Relaxed point defects in LiRb7Si8 (Pa-3)

Each is one defect in a periodic cell, named by the atoms that it adds and removes. Nearby atoms may have rearranged, and its site needn't be the most stable one. Unless it was free, the lattice is the bulk crystal's, which may come from another functional.

Si in place of one Li atom (Li3Rb28Si33, charge -3), loosely relaxed in r2SCAN:
64
Lattice="12.9417 0 0 0 12.9417 0 0 0 12.9417" pbc="T T T"
Li 6.464 6.473 0.001
Rb 12.93 6.466 0.014
Rb 10.084 2.3 0.561
Rb 9.38 8.92 0.572
Si 2.375 1.012 0.684
Si 3.934 7.33 0.664
Si 5.73 8.96 0.811
Si 0.638 2.66 0.945
Si 3.965 8.953 2.411
Rb 0.491 10.144 2.421
Si 0.76 0.845 2.504
Rb 5.844 3.514 2.454
Si 5.56 7.17 2.46
Si 2.483 2.58 2.555
Rb 10.516 12.381 2.842
Rb 8.894 5.821 2.927
Rb 3.904 12.422 3.467
Rb 2.412 5.924 3.553
Si 12.031 7.161 3.935
Rb 7.01 10.05 3.947
Si 7.28 0.698 3.978
Si 8.904 2.44 3.997
Si 10.407 8.903 4.026
Rb 12.311 3.551 4.099
Si 7.158 2.506 5.621
Si 12.204 8.938 5.593
Si 8.95 0.852 5.77
Si 10.418 7.261 5.766
Rb 2.923 8.997 5.826
Rb 3.542 2.475 5.894
Rb 0.003 0.001 6.473
Li 6.469 0.002 6.47
Rb 6.474 6.473 6.478
Li 12.939 6.472 6.475
Rb 9.39 10.474 7.043
Rb 10.02 3.942 7.12
Si 2.517 5.686 7.183
Si 3.986 12.089 7.167
Si 5.781 10.437 7.324
Si 0.731 4.008 7.356
Rb 0.626 9.393 8.845
Si 2.529 4.042 8.92
Si 4.034 10.51 8.948
Rb 5.925 2.901 8.993
Si 0.905 5.784 9.015
Si 5.656 12.253 8.958
Rb 10.524 7.032 9.398
Rb 9.04 0.527 9.472
Rb 4.041 7.127 10.021
Rb 2.428 0.57 10.099
Si 10.462 10.385 10.378
Rb 12.446 2.803 10.533
Si 8.965 3.996 10.53
Si 7.376 5.785 10.482
Rb 7.097 9.446 10.493
Si 12.217 12.092 10.461
Si 12.28 10.264 12.016
Si 7.196 3.992 12.125
Si 8.998 5.615 12.28
Si 10.53 11.918 12.27
Rb 3.538 4.021 12.375
Rb 2.825 10.638 12.379
Rb 6.455 0.001 12.94
Si 12.892 12.905 12.92

One Rb vacancy (Li8Rb55Si64, charge -1), relaxed in r2SCAN:
127
Lattice="12.9417 12.9417 0 12.9417 0 -12.9417 0 12.9417 -12.9417" pbc="T T T"
Rb 22.342 21.846 -25.281
Si 18.49 20.1 -23.497
Si 13.821 13.655 -23.371
Si 15.425 15.424 -23.402
Rb 18.845 16.476 -23.407
Rb 23.433 25.272 -22.938
Rb 21.75 18.859 -22.754
Rb 15.422 18.843 -22.352
Si 23.459 21.895 -21.898
Rb 19.965 22.75 -21.75
Si 12.339 9.023 -20.354
Si 20.098 15.327 -20.338
Si 8.969 13.816 -20.088
Si 23.496 20.337 -20.101
Rb 16.475 15.418 -19.982
Rb 16.074 21.748 -19.968
Rb 12.941 12.941 -19.413
Rb 22.748 17.077 -18.86
Rb 9.408 10.463 -18.845
Rb 9.963 16.971 -18.796
Si 16.915 12.066 -18.738
Si 15.329 18.486 -18.727
Si 13.545 16.859 -18.473
Si 18.726 23.495 -18.489
Rb 18.86 16.073 -17.077
Rb 13.52 9.397 -16.987
Si 16.934 10.488 -16.954
Rb 13.547 22.341 -16.98
Si 13.818 5.794 -16.915
Si 5.53 12.337 -16.862
Si 18.531 12.266 -16.926
Si 15.367 16.929 -16.929
Si 13.758 18.689 -16.873
Si 16.928 23.458 -16.932
Rb 10.463 7.04 -16.477
Rb 8.897 13.517 -16.487
Rb 21.847 13.545 -16.485
Rb 17.077 19.966 -16.076
Rb 16.971 7.087 -15.921
Rb 15.393 13.553 -15.889
Si 12.064 12.228 -15.456
Rb 7.039 9.407 -15.42
Si 10.46 10.459 -15.425
Rb 25.269 15.888 -15.395
Si 8.932 16.934 -15.396
Si 21.894 16.927 -15.369
Rb 12.314 15.847 -15.349
Si 20.336 18.725 -15.331
Si 12.229 10.429 -13.82
Si 7.148 16.915 -13.819
Si 20.134 16.871 -13.759
Si 12.256 23.381 -13.832
Si 10.429 12.064 -13.656
Rb 15.847 10.535 -13.569
Si 23.381 12.052 -13.629
Si 8.96 18.532 -13.618
Rb 15.888 23.431 -13.555
Si 9.023 5.53 -13.547
Rb 16.484 16.979 -13.546
Li 6.488 6.454 -12.911
Rb 12.942 6.471 -12.942
Li 0.004 12.945 -12.939
Rb 6.472 12.941 -12.942
Li 12.939 12.939 -12.946
Rb 19.413 12.941 -12.942
Rb 12.942 19.413 -12.942
Rb 9.398 8.896 -12.364
Rb 10.038 2.406 -12.316
Si 16.862 7.412 -12.339
Si 15.445 13.832 -12.256
Rb 9.996 15.394 -12.33
Si 16.925 20.293 -12.268
Si 2.514 13.819 -12.229
Si 13.656 2.513 -12.065
Si 5.795 8.968 -12.067
Si 18.692 9.013 -12.126
Si 13.628 15.444 -12.052
Si 4.011 8.948 -10.49
Si 16.932 8.956 -10.517
Rb 0.629 10.037 -10.535
Rb 13.556 9.994 -10.49
Si 15.414 15.413 -10.47
Rb 18.824 16.467 -10.485
Si 5.594 7.166 -10.442
Si 13.832 13.628 -10.44
Rb 8.914 5.853 -9.965
Rb 10.537 12.314 -10.036
Rb 16.979 12.338 -9.4
Rb 4.046 12.365 -9.398
Rb 15.403 18.822 -9.417
Si 12.067 7.147 -8.97
Si 10.489 8.931 -8.95
Si 7.413 13.544 -9.024
Si 20.294 13.616 -8.959
Si 8.955 15.366 -8.953
Si 12.127 20.135 -9.013
Si 8.949 2.452 -8.931
Rb 12.365 3.544 -8.898
Rb 7.088 9.961 -8.913
Rb 12.336 16.484 -8.904
Si 12.267 8.958 -7.353
Si 7.167 2.5 -7.349
Si 10.441 7.347 -7.168
Si 9.012 13.757 -7.193
Rb 2.98 8.911 -7.089
Rb 16.467 15.401 -7.06
Li 6.454 0.032 -6.454
Li 0.033 6.488 -6.488
Rb 6.471 6.471 -6.471
Li 12.909 6.452 -6.456
Li 6.488 12.907 -6.489
Rb 12.942 12.942 -6.471
Rb 9.417 10.481 -5.883
Si 2.501 5.593 -5.775
Si 16.871 12.125 -5.75
Si 5.775 10.44 -5.595
Si 13.617 16.924 -5.59
Rb 5.855 2.979 -4.03
Si 2.453 4.01 -3.993
Rb 10.483 7.061 -3.526
Rb 2.406 0.627 -2.907
Si 7.349 5.775 -2.503
Rb 7.061 9.415 -2.458
Si 10.471 10.47 -2.473
Si 12.053 12.256 -2.504
Rb 3.545 4.046 -0.58
Li 6.455 6.488 -0.034

One Li vacancy (Li7Rb56Si64, charge -1), relaxed in r2SCAN:
127
Lattice="12.9417 12.9417 0 12.9417 0 -12.9417 0 12.9417 -12.9417" pbc="T T T"
Rb 22.335 21.855 -25.324
Rb 18.841 16.489 -23.431
Si 18.545 20.128 -23.377
Si 13.9 13.718 -23.314
Si 15.508 15.506 -23.322
Rb 23.516 25.34 -23.063
Rb 15.399 18.84 -22.338
Si 23.43 21.907 -21.894
Rb 20.029 22.956 -21.867
Si 12.265 8.989 -20.302
Si 20.127 15.446 -20.28
Si 8.987 13.804 -20.127
Si 23.395 20.308 -20.118
Rb 16.487 15.397 -19.985
Rb 12.97 12.957 -19.482
Rb 19.407 19.408 -19.417
Rb 9.417 10.499 -18.833
Rb 10.019 16.954 -18.837
Rb 22.955 16.959 -18.797
Si 16.889 12.059 -18.724
Si 15.447 18.544 -18.697
Si 13.646 16.916 -18.516
Si 18.707 23.393 -18.519
Rb 13.529 9.399 -16.972
Si 16.923 10.463 -16.951
Rb 18.837 15.864 -16.954
Rb 13.501 22.333 -16.972
Si 13.803 5.753 -16.898
Si 18.516 12.238 -16.917
Si 5.58 12.263 -16.896
Si 15.42 16.95 -16.922
Si 13.823 18.723 -16.89
Si 16.93 23.427 -16.922
Rb 10.5 7.051 -16.468
Rb 8.911 13.527 -16.483
Rb 21.853 13.501 -16.492
Rb 16.952 7.044 -15.865
Rb 15.385 13.535 -15.888
Rb 16.958 20.028 -15.868
Rb 7.051 9.414 -15.383
Si 10.47 10.469 -15.414
Si 12.061 12.248 -15.445
Rb 12.347 15.888 -15.386
Si 8.933 16.921 -15.42
Si 21.903 16.929 -15.397
Si 20.306 18.706 -15.432
Rb 25.335 15.76 -15.315
Si 12.166 23.322 -13.899
Si 12.249 10.438 -13.822
Si 7.159 16.888 -13.825
Si 20.127 16.896 -13.805
Si 23.322 11.988 -13.721
Si 8.988 5.58 -13.621
Si 10.439 12.061 -13.636
Si 8.966 18.516 -13.646
Rb 15.888 10.497 -13.535
Rb 16.483 16.972 -13.528
Rb 15.764 23.508 -13.489
Rb 19.482 12.913 -12.959
Rb 12.926 19.482 -12.97
Rb 12.957 6.401 -12.914
Li 6.471 6.47 -12.942
Li 12.942 12.941 -12.942
Rb 6.4 12.969 -12.925
Rb 10.12 2.373 -12.396
Rb 9.4 8.91 -12.356
Rb 9.996 15.385 -12.349
Si 16.896 20.301 -12.263
Si 16.918 7.366 -12.238
Si 15.445 13.822 -12.248
Si 2.563 13.892 -12.163
Si 5.757 8.986 -12.079
Si 18.724 8.994 -12.059
Si 13.635 15.444 -12.062
Si 13.717 2.557 -11.987
Rb 0.549 10.122 -10.571
Si 5.577 7.176 -10.452
Si 3.98 8.953 -10.487
Si 16.951 8.96 -10.463
Rb 13.536 9.995 -10.498
Si 15.413 15.413 -10.47
Rb 18.833 16.468 -10.5
Si 13.822 13.635 -10.439
Rb 8.925 5.854 -10.016
Rb 10.499 12.348 -9.996
Rb 8.932 18.838 -10.019
Rb 4.031 12.381 -9.392
Rb 16.973 12.356 -9.4
Rb 15.384 18.831 -9.415
Si 8.954 2.455 -8.962
Si 12.06 7.159 -8.995
Si 10.463 8.932 -8.963
Si 7.368 13.645 -8.966
Si 20.303 13.619 -8.988
Si 12.08 20.13 -8.987
Rb 12.383 3.548 -8.914
Rb 7.047 10.018 -8.93
Si 8.96 15.42 -8.933
Rb 12.355 16.484 -8.912
Si 7.176 2.489 -7.365
Si 12.238 8.966 -7.369
Si 10.436 7.338 -7.188
Si 8.995 13.824 -7.16
Rb 2.928 8.924 -7.087
Rb 16.467 15.383 -7.051
Rb 15.865 8.929 -7.047
Li 6.471 0 -6.471
Li 0 6.47 -6.471
Rb 6.477 6.475 -6.467
Li 12.942 6.47 -6.472
Li 6.471 12.941 -6.471
Rb 12.914 12.926 -6.402
Rb 9.397 10.485 -5.9
Si 2.489 5.574 -5.766
Si 16.897 12.078 -5.757
Si 5.757 10.437 -5.604
Si 13.619 16.893 -5.583
Rb 5.855 2.926 -4.017
Si 2.453 3.975 -3.99
Rb 10.484 7.041 -3.546
Rb 2.368 0.542 -2.82
Si 10.375 10.375 -2.564
Si 11.984 12.162 -2.57
Si 7.338 5.754 -2.507
Rb 7.042 9.393 -2.452
Rb 3.548 4.026 -0.561
Li 6.471 6.47 0
